Relaxed surfaces of NaCaAsO4 (Pnma)

Miller indices refer to the conventional cell with roughly a = 11.5 Å, b = 6.7 Å, c = 5.2 Å. A slab's termination, or an adsorbate's site, needn't be the most stable one. Unless it was free, the lattice is the bulk crystal's, which may come from another functional.

A (100) slab with H2O added as an adsorbate (8 As, 8 Ca, 2 H, 8 Na and 33 O atoms), relaxed in r2SCAN with the first 18 atoms held:
59
Lattice="5.2191 6.64 0 -5.2191 6.64 0 0 0 25.8051" pbc="T T F"
Ca -0.08 1.663 6.622
Ca -0.081 8.304 6.623
O -1.027 3.588 6.866
O -1.028 6.379 6.867
O 4.191 6.379 6.867
O -1.027 10.229 6.865
As -0.406 4.983 7.632
As -0.405 11.624 7.631
O 1.258 4.984 7.684
O 1.259 11.625 7.678
O 1.065 1.664 8.42
O 1.065 8.305 8.42
Na -2.645 3.394 8.774
Na 2.574 3.395 8.776
Na -2.646 6.572 8.778
Na 2.574 6.572 8.776
O -1.058 4.982 9.21
O -1.055 11.623 9.209
O -1.294 1.665 9.949
As 0.38 1.664 9.979
O -1.301 8.304 9.956
As 0.372 8.305 9.977
O 1.082 2.99 10.771
O -4.14 6.977 10.774
O 1.077 6.978 10.768
O 1.076 9.634 10.765
Ca 0.022 4.983 11.242
Ca 0.015 11.622 11.243
Ca 2.638 8.309 12.039
Ca -2.591 8.305 12.078
O -1.522 3.652 12.544
O -1.526 6.312 12.546
O 3.687 6.319 12.53
O -1.537 10.302 12.536
As -2.225 4.98 13.331
O 1.306 4.988 13.323
As 2.98 4.992 13.327
O -3.9 4.99 13.351
O 1.609 8.332 14.1
O -3.657 8.305 14.15
Na -0.024 0.074 14.483
Na 0.018 6.684 14.512
Na -0.025 9.921 14.508
Na 0.02 3.293 14.587
O -1.544 4.974 14.893
O 3.669 5.007 14.875
O -1.281 8.278 15.563
As -2.935 8.336 15.699
As 2.166 8.322 15.704
O 3.853 8.349 15.768
O 1.578 6.902 16.423
O 1.541 9.723 16.444
O 1.72 3.091 16.485
O -3.537 6.938 16.514
Ca -2.638 4.961 16.714
Ca 2.728 5.062 16.818
H 4.123 7.3 17.025
H -5.035 6.647 17.417
O 4.441 6.524 17.58

A (100) slab with H2O added as an adsorbate (8 As, 8 Ca, 2 H, 8 Na and 33 O atoms), relaxed in r2SCAN with the first 18 atoms held:
59
Lattice="5.2191 6.64 0 -5.2191 6.64 0 0 0 25.8051" pbc="T T F"
Ca -0.08 1.663 6.622
Ca -0.081 8.304 6.623
O -1.027 3.588 6.866
O -1.028 6.379 6.867
O 4.191 6.379 6.867
O -1.027 10.229 6.865
As -0.406 4.983 7.632
As -0.405 11.624 7.631
O 1.258 4.984 7.684
O 1.259 11.625 7.678
O 1.065 1.664 8.42
O 1.065 8.305 8.42
Na -2.645 3.394 8.774
Na 2.574 3.395 8.776
Na -2.646 6.572 8.778
Na 2.574 6.572 8.776
O -1.058 4.982 9.21
O -1.055 11.623 9.209
O -1.292 8.295 9.94
O -1.3 1.672 9.96
As 0.376 1.673 9.979
As 0.382 8.295 9.979
O 1.07 3.005 10.761
O -4.139 6.981 10.764
O 1.07 6.969 10.779
O 1.082 9.619 10.781
Ca 0.017 11.623 11.223
Ca -0.013 4.983 11.289
Ca -2.559 8.302 12.024
Ca 2.653 8.305 12.06
O 3.699 6.327 12.502
O -1.552 10.317 12.478
O -1.552 6.291 12.645
O -1.518 3.642 12.664
O 1.318 5.047 13.322
As 2.993 5.001 13.313
O 1.276 11.562 13.323
As -2.268 4.965 13.438
O -3.672 8.425 13.985
O 1.69 8.214 14.223
Na -5.142 6.683 14.299
Na -0.018 9.832 14.378
Na 0.047 3.452 14.561
Na -0.048 6.609 14.697
O 3.743 4.988 14.824
O -1.756 4.972 15.051
O -1.337 8.347 15.511
O -1.195 1.614 15.578
As -3.005 8.418 15.559
As 2.252 8.164 15.807
O 1.639 3.176 16.329
O -3.771 7.109 16.316
H -0.666 1.405 16.366
O 1.873 6.726 16.553
O 1.764 9.498 16.653
Ca -3.308 5.034 16.826
Ca 3.023 4.818 16.886
O -0.158 11.824 17.775
H -0.121 12.738 18.078

A (100) slab with H2O added as an adsorbate (8 As, 8 Ca, 2 H, 8 Na and 33 O atoms), relaxed in r2SCAN with the first 18 atoms held:
59
Lattice="5.2191 6.64 0 -5.2191 6.64 0 0 0 25.8051" pbc="T T F"
Ca -0.08 1.663 6.622
Ca -0.081 8.304 6.623
O -1.027 3.588 6.866
O -1.028 6.379 6.867
O 4.191 6.379 6.867
O -1.027 10.229 6.865
As -0.406 4.983 7.632
As -0.405 11.624 7.631
O 1.258 4.984 7.684
O 1.259 11.625 7.678
O 1.065 1.664 8.42
O 1.065 8.305 8.42
Na -2.645 3.394 8.774
Na 2.574 3.395 8.776
Na -2.646 6.572 8.778
Na 2.574 6.572 8.776
O -1.058 4.982 9.21
O -1.055 11.623 9.209
O -1.293 8.297 9.939
O -1.299 1.675 9.959
As 0.377 1.675 9.979
As 0.381 8.296 9.978
O 1.072 3.008 10.76
O -4.14 6.984 10.767
O 1.069 6.97 10.779
O 1.082 9.62 10.779
Ca 0.016 11.622 11.221
Ca -0.012 4.983 11.293
Ca -2.557 8.306 12.025
Ca 2.652 8.307 12.057
O 3.696 6.327 12.496
O -1.549 10.318 12.488
O -1.553 6.291 12.644
O -1.518 3.643 12.669
O 1.322 5.047 13.331
As 2.996 5.005 13.319
O 1.273 11.565 13.319
As -2.271 4.967 13.439
O -3.676 8.438 13.98
O 1.685 8.207 14.209
Na -5.144 6.704 14.259
Na -0.018 9.829 14.373
Na 0.041 3.458 14.577
Na -0.052 6.609 14.699
O 3.756 5.005 14.827
O -1.766 4.978 15.054
O -1.341 8.344 15.503
O -1.205 1.619 15.577
As -3.008 8.424 15.554
As 2.242 8.17 15.795
H -0.677 1.341 16.345
O 1.65 3.187 16.325
O -3.787 7.121 16.308
O 1.867 6.738 16.554
O 1.739 9.513 16.62
Ca -3.344 5.047 16.812
Ca 3.023 4.833 16.886
O -0.174 11.825 17.819
H -0.139 12.685 18.248

A (100) slab with NH3 added as an adsorbate (8 As, 8 Ca, 3 H, 1 N, 8 Na and 32 O atoms), relaxed in r2SCAN with the first 18 atoms held:
60
Lattice="5.2191 6.64 0 -5.2191 6.64 0 0 0 25.8051" pbc="T T F"
Ca -0.08 1.663 6.622
Ca -0.081 8.304 6.623
O -1.027 3.588 6.866
O -1.028 6.379 6.867
O 4.191 6.379 6.867
O -1.027 10.229 6.865
As -0.406 4.983 7.632
As -0.405 11.624 7.631
O 1.258 4.984 7.684
O 1.259 11.625 7.678
O 1.065 1.664 8.42
O 1.065 8.305 8.42
Na -2.645 3.394 8.774
Na 2.574 3.395 8.776
Na -2.646 6.572 8.778
Na 2.574 6.572 8.776
O -1.058 4.982 9.21
O -1.055 11.623 9.209
O -1.298 1.664 9.95
As 0.376 1.663 9.977
O -1.3 8.306 9.952
As 0.374 8.306 9.977
O 1.079 2.991 10.767
O -4.144 6.976 10.772
O 1.077 6.978 10.766
O 1.077 9.635 10.766
Ca 0.025 4.984 11.242
Ca 0.016 11.622 11.247
Ca -2.592 8.309 12.065
Ca 2.63 8.306 12.052
O -1.53 3.658 12.532
O -1.53 6.317 12.53
O 3.686 6.315 12.537
O -1.532 10.296 12.54
As -2.229 4.988 13.319
O 1.312 4.985 13.338
As 2.985 4.985 13.332
O -3.903 4.992 13.359
O -3.65 8.314 14.128
O 1.574 8.319 14.097
Na -0.039 0.09 14.493
Na -0.005 3.282 14.548
Na -0.001 6.702 14.536
Na -0.041 9.887 14.544
O -1.537 4.99 14.876
O 3.678 4.987 14.882
As -2.999 8.32 15.705
O -1.337 8.255 15.652
As 2.216 8.31 15.675
O 3.886 8.327 15.654
O 1.603 6.916 16.435
O 1.597 9.704 16.448
O 1.636 3.074 16.484
O -3.656 6.93 16.482
Ca -2.683 4.991 16.661
Ca 2.65 5.021 16.771
H 5.14 6.689 17.482
N 4.344 6.389 18.064
H 3.751 7.216 18.078
H 4.705 6.277 19.004

A (100) slab with NH3 added as an adsorbate (8 As, 8 Ca, 3 H, 1 N, 8 Na and 32 O atoms), relaxed in r2SCAN with the first 18 atoms held:
60
Lattice="5.2191 6.64 0 -5.2191 6.64 0 0 0 25.8051" pbc="T T F"
Ca -0.08 1.663 6.622
Ca -0.081 8.304 6.623
O -1.027 3.588 6.866
O -1.028 6.379 6.867
O 4.191 6.379 6.867
O -1.027 10.229 6.865
As -0.406 4.983 7.632
As -0.405 11.624 7.631
O 1.258 4.984 7.684
O 1.259 11.625 7.678
O 1.065 1.664 8.42
O 1.065 8.305 8.42
Na -2.645 3.394 8.774
Na 2.574 3.395 8.776
Na -2.646 6.572 8.778
Na 2.574 6.572 8.776
O -1.058 4.982 9.21
O -1.055 11.623 9.209
O -1.296 1.663 9.947
As 0.378 1.663 9.978
O -1.301 8.306 9.955
As 0.372 8.306 9.977
O 1.08 2.99 10.769
O -4.143 6.976 10.773
O 1.077 6.978 10.764
O 1.076 9.635 10.765
Ca 0.024 4.983 11.241
Ca 0.014 11.623 11.248
Ca 2.634 8.304 12.042
Ca -2.594 8.307 12.076
O -1.529 3.652 12.529
O -1.531 6.312 12.532
O 3.688 6.317 12.541
O -1.534 10.299 12.545
As -2.23 4.98 13.318
O 1.309 4.984 13.335
As 2.983 4.99 13.336
O -3.904 4.988 13.354
O -3.664 8.305 14.138
O 1.585 8.318 14.088
Na -0.039 0.087 14.516
Na -0.001 6.689 14.517
Na -0.037 9.902 14.524
Na -0.001 3.276 14.568
O -1.538 4.975 14.875
O 3.671 4.998 14.888
O -1.313 8.276 15.596
As -2.972 8.317 15.7
As 2.179 8.307 15.682
O 3.855 8.335 15.72
O 1.57 6.9 16.419
O 1.547 9.701 16.44
O 1.66 3.064 16.491
O -3.584 6.912 16.486
Ca -2.663 4.951 16.673
Ca 2.658 5.027 16.79
H 3.968 7.307 17.527
H -5.105 6.556 17.647
N 4.365 6.476 17.98
H 4.387 6.667 18.975

A (100) slab (8 As, 8 Ca, 8 Na and 32 O atoms), relaxed in r2SCAN with the first 18 atoms held:
56
Lattice="5.2191 6.64 0 -5.2191 6.64 0 0 0 25.8051" pbc="T T F"
Ca -0.08 1.663 6.622
Ca -0.081 8.304 6.623
O -1.027 3.588 6.866
O -1.028 6.379 6.867
O 4.191 6.379 6.867
O -1.027 10.229 6.865
As -0.406 4.983 7.632
As -0.405 11.624 7.631
O 1.258 4.984 7.684
O 1.259 11.625 7.678
O 1.065 1.664 8.42
O 1.065 8.305 8.42
Na -2.645 3.394 8.774
Na 2.574 3.395 8.776
Na -2.646 6.572 8.778
Na 2.574 6.572 8.776
O -1.058 4.982 9.21
O -1.055 11.623 9.209
O -1.298 1.663 9.952
As 0.375 1.663 9.977
O -1.299 8.303 9.951
As 0.375 8.304 9.977
O 1.077 2.992 10.767
O -4.142 6.975 10.767
O 1.076 6.975 10.766
O 1.076 9.632 10.768
Ca 0.019 4.983 11.244
Ca 0.018 11.623 11.245
Ca -2.59 8.303 12.058
Ca 2.629 8.303 12.057
O -1.533 3.655 12.537
O -1.533 6.312 12.537
O 3.686 6.312 12.537
O -1.533 10.295 12.537
As -2.234 4.984 13.327
As 2.985 4.984 13.327
O -3.908 4.984 13.357
O 1.311 4.983 13.356
O -3.665 8.303 14.093
O 1.553 8.302 14.094
Na -0.036 0.075 14.526
Na -0.035 3.253 14.527
Na -0.035 6.714 14.527
Na -0.035 9.892 14.525
O -1.543 4.984 14.884
O 3.676 4.984 14.884
O -1.35 8.305 15.624
O 3.868 8.304 15.622
As -3.015 8.304 15.671
As 2.204 8.303 15.671
O 1.581 3.059 16.435
O -3.637 6.91 16.437
O 1.583 6.909 16.438
O 1.581 9.697 16.437
Ca -2.694 4.983 16.678
Ca 2.528 4.983 16.68
